Relaxed surfaces of Mn5O8 (C2/m)

Miller indices refer to the conventional cell with roughly a = 10.3 Å, b = 5.7 Å, c = 4.9 Å, beta = 109.4°. A slab's termination, or an adsorbate's site, needn't be the most stable one. Unless it was free, the lattice is the bulk crystal's, which may come from another functional.

A (31-1) slab with CO added as an adsorbate (CMn30O49), relaxed in r2SCAN+U with the first 26 atoms held:
80
Lattice="7.5249 0 0 -0.2625 12.9788 0 0 0 22.0069" pbc="T T F"
O 6.825 2.345 5.899
O 6.697 8.838 5.898
O 6.203 5.071 6.166
O 6.075 11.562 6.165
O 4.211 1.909 6.259
O 4.082 8.401 6.258
Mn 5.375 3.385 6.35
Mn 5.247 9.876 6.35
O 3.789 4.378 6.495
O 3.661 10.87 6.499
Mn 2.7 2.88 6.828
Mn 4.568 6.409 6.826
Mn 2.572 9.372 6.829
Mn 4.437 12.899 6.828
O 1.62 1.268 7.194
O 1.491 7.76 7.193
O 1.018 3.792 7.404
Mn -0.019 5.405 7.41
O 0.889 10.284 7.405
Mn -0.149 11.896 7.411
Mn -0.018 2.186 7.533
Mn -0.147 8.676 7.532
O 6.6 0.494 7.898
O 6.47 6.985 7.895
O 6.001 3.217 8.042
O 5.872 9.708 8.043
O 3.744 0.014 8.681
O 3.612 6.5 8.683
O 3.025 2.628 8.911
O 2.887 9.119 8.918
Mn 2.232 0.99 9.038
Mn 2.101 7.483 9.037
O 0.867 5.89 9.101
O 0.736 12.377 9.107
O 0.556 1.936 9.457
O 0.424 8.427 9.456
Mn 4.781 3.29 9.747
Mn 4.646 9.783 9.742
Mn 7.017 0.382 9.755
Mn 1.593 3.969 9.756
Mn 6.885 6.876 9.752
Mn 1.439 10.45 9.802
O 5.821 5.323 10.054
O 5.691 11.807 10.055
O 5.509 1.369 10.406
O 5.379 7.863 10.402
Mn 4.145 6.27 10.466
Mn 4.015 12.759 10.465
O 3.35 4.633 10.594
O 3.213 11.125 10.583
O 2.768 0.766 10.82
O 2.635 7.25 10.82
O 0.375 4.047 11.464
O 0.244 10.514 11.517
O 7.43 0.271 11.614
O 7.3 6.771 11.61
Mn 6.392 5.076 11.974
Mn 6.267 11.551 11.977
Mn 6.393 1.852 12.096
O 5.358 3.468 12.102
Mn 6.27 8.358 12.088
O 5.214 9.957 12.103
O 4.754 5.99 12.313
O 4.613 12.476 12.304
Mn 1.805 0.859 12.664
Mn 3.673 4.381 12.676
Mn 1.667 7.347 12.664
Mn 3.52 10.87 12.658
O 2.585 2.884 13.012
O 2.438 9.368 12.983
Mn 0.998 3.877 13.156
O 0.171 2.19 13.342
O 2.162 5.354 13.25
Mn 0.839 10.366 13.271
O 2.021 11.86 13.251
O 0.008 8.66 13.381
O 7.074 4.914 13.611
O 6.89 11.423 13.641
C 1.196 10.313 15.353
O 1.402 10.359 16.456

A (31-1) slab with CO added as an adsorbate (CMn30O49), relaxed in r2SCAN+U with the first 26 atoms held:
80
Lattice="7.5249 0 0 -0.2625 12.9788 0 0 0 22.0069" pbc="T T F"
O 6.825 2.345 5.899
O 6.697 8.838 5.898
O 6.203 5.071 6.166
O 6.075 11.562 6.165
O 4.211 1.909 6.259
O 4.082 8.401 6.258
Mn 5.375 3.385 6.35
Mn 5.247 9.876 6.35
O 3.789 4.378 6.495
O 3.661 10.87 6.499
Mn 2.7 2.88 6.828
Mn 4.568 6.409 6.826
Mn 2.572 9.372 6.829
Mn 4.437 12.899 6.828
O 1.62 1.268 7.194
O 1.491 7.76 7.193
O 1.018 3.792 7.404
Mn -0.019 5.405 7.41
O 0.889 10.284 7.405
Mn -0.149 11.896 7.411
Mn -0.018 2.186 7.533
Mn -0.147 8.676 7.532
O 6.6 0.494 7.898
O 6.47 6.985 7.895
O 6.001 3.217 8.042
O 5.872 9.708 8.043
O 3.745 0.013 8.681
O 3.613 6.499 8.683
O 3.025 2.628 8.911
O 2.888 9.119 8.917
Mn 2.233 0.989 9.038
Mn 2.101 7.482 9.037
O 0.867 5.89 9.101
O 0.736 12.376 9.107
O 0.556 1.936 9.456
O 0.424 8.427 9.456
Mn 4.781 3.288 9.747
Mn 4.646 9.782 9.742
Mn 7.018 0.381 9.755
Mn 1.594 3.968 9.755
Mn 6.885 6.875 9.751
Mn 1.441 10.45 9.801
O 5.821 5.322 10.053
O 5.692 11.807 10.054
O 5.511 1.368 10.406
O 5.379 7.862 10.401
Mn 4.145 6.269 10.465
Mn 4.016 12.757 10.465
O 3.35 4.632 10.593
O 3.214 11.123 10.584
O 2.768 0.764 10.821
O 2.635 7.249 10.82
O 0.375 4.045 11.463
O 0.249 10.517 11.517
O 7.431 0.271 11.613
O 7.3 6.769 11.609
Mn 6.393 5.074 11.973
Mn 6.269 11.55 11.978
Mn 6.395 1.852 12.095
O 5.359 3.466 12.102
Mn 6.269 8.356 12.088
O 5.217 9.956 12.104
O 4.755 5.989 12.312
O 4.614 12.475 12.304
Mn 1.806 0.855 12.665
Mn 3.674 4.379 12.675
Mn 1.668 7.343 12.662
Mn 3.523 10.869 12.659
O 2.586 2.881 13.012
O 2.441 9.365 12.982
Mn 1 3.875 13.156
O 2.163 5.352 13.25
O 0.171 2.188 13.342
Mn 0.843 10.364 13.27
O 2.024 11.857 13.254
O 0.011 8.658 13.378
O 7.075 4.913 13.61
O 6.894 11.422 13.641
C 1.191 10.233 15.348
O 1.393 10.176 16.451

A (31-1) slab with H2O added as an adsorbate (H2Mn30O49), relaxed in r2SCAN+U with the first 26 atoms held:
81
Lattice="7.5249 0 0 -0.2625 12.9788 0 0 0 22.0069" pbc="T T F"
O 6.825 2.345 5.899
O 6.697 8.838 5.898
O 6.203 5.071 6.166
O 6.075 11.562 6.165
O 4.211 1.909 6.259
O 4.082 8.401 6.258
Mn 5.375 3.385 6.35
Mn 5.247 9.876 6.35
O 3.789 4.378 6.495
O 3.661 10.87 6.499
Mn 2.7 2.88 6.828
Mn 4.568 6.409 6.826
Mn 2.572 9.372 6.829
Mn 4.437 12.899 6.828
O 1.62 1.268 7.194
O 1.491 7.76 7.193
O 1.018 3.792 7.404
Mn -0.019 5.405 7.41
O 0.889 10.284 7.405
Mn -0.149 11.896 7.411
Mn -0.018 2.186 7.533
Mn -0.147 8.676 7.532
O 6.6 0.494 7.898
O 6.47 6.985 7.895
O 6.001 3.217 8.042
O 5.872 9.708 8.043
O 3.744 0.016 8.681
O 3.614 6.498 8.682
O 3.024 2.628 8.911
O 2.887 9.118 8.917
Mn 2.232 0.99 9.038
Mn 2.102 7.481 9.036
O 0.868 5.89 9.1
O 0.735 12.375 9.108
O 0.555 1.936 9.457
O 0.425 8.427 9.456
Mn 4.781 3.288 9.746
Mn 4.645 9.784 9.742
Mn 7.017 0.38 9.756
Mn 1.595 3.969 9.755
Mn 6.886 6.876 9.751
Mn 1.438 10.448 9.806
O 5.823 5.322 10.054
O 5.69 11.807 10.058
O 5.51 1.369 10.407
O 5.38 7.864 10.401
Mn 4.147 6.269 10.464
Mn 4.013 12.758 10.466
O 3.352 4.632 10.593
O 3.213 11.126 10.58
O 2.767 0.767 10.819
O 2.636 7.245 10.817
O 0.376 4.047 11.465
O 0.237 10.51 11.522
O 7.427 0.269 11.615
O 7.302 6.773 11.61
Mn 6.394 5.077 11.975
Mn 6.258 11.552 11.983
Mn 6.395 1.853 12.095
O 5.36 3.469 12.104
Mn 6.268 8.357 12.088
O 5.21 9.955 12.109
O 4.757 5.991 12.313
O 4.606 12.475 12.307
Mn 1.805 0.851 12.664
Mn 3.674 4.382 12.674
Mn 1.671 7.35 12.656
Mn 3.509 10.865 12.661
O 2.418 9.364 12.948
O 2.587 2.884 13.013
Mn 1.001 3.876 13.156
O 2.012 11.853 13.246
O 0.173 2.188 13.343
O 2.164 5.354 13.251
Mn 0.844 10.367 13.267
O -0.01 8.652 13.404
O 7.076 4.915 13.612
O 6.886 11.431 13.645
O 0.976 10.172 15.333
H 0.449 9.357 15.39
H 0.372 10.882 15.598
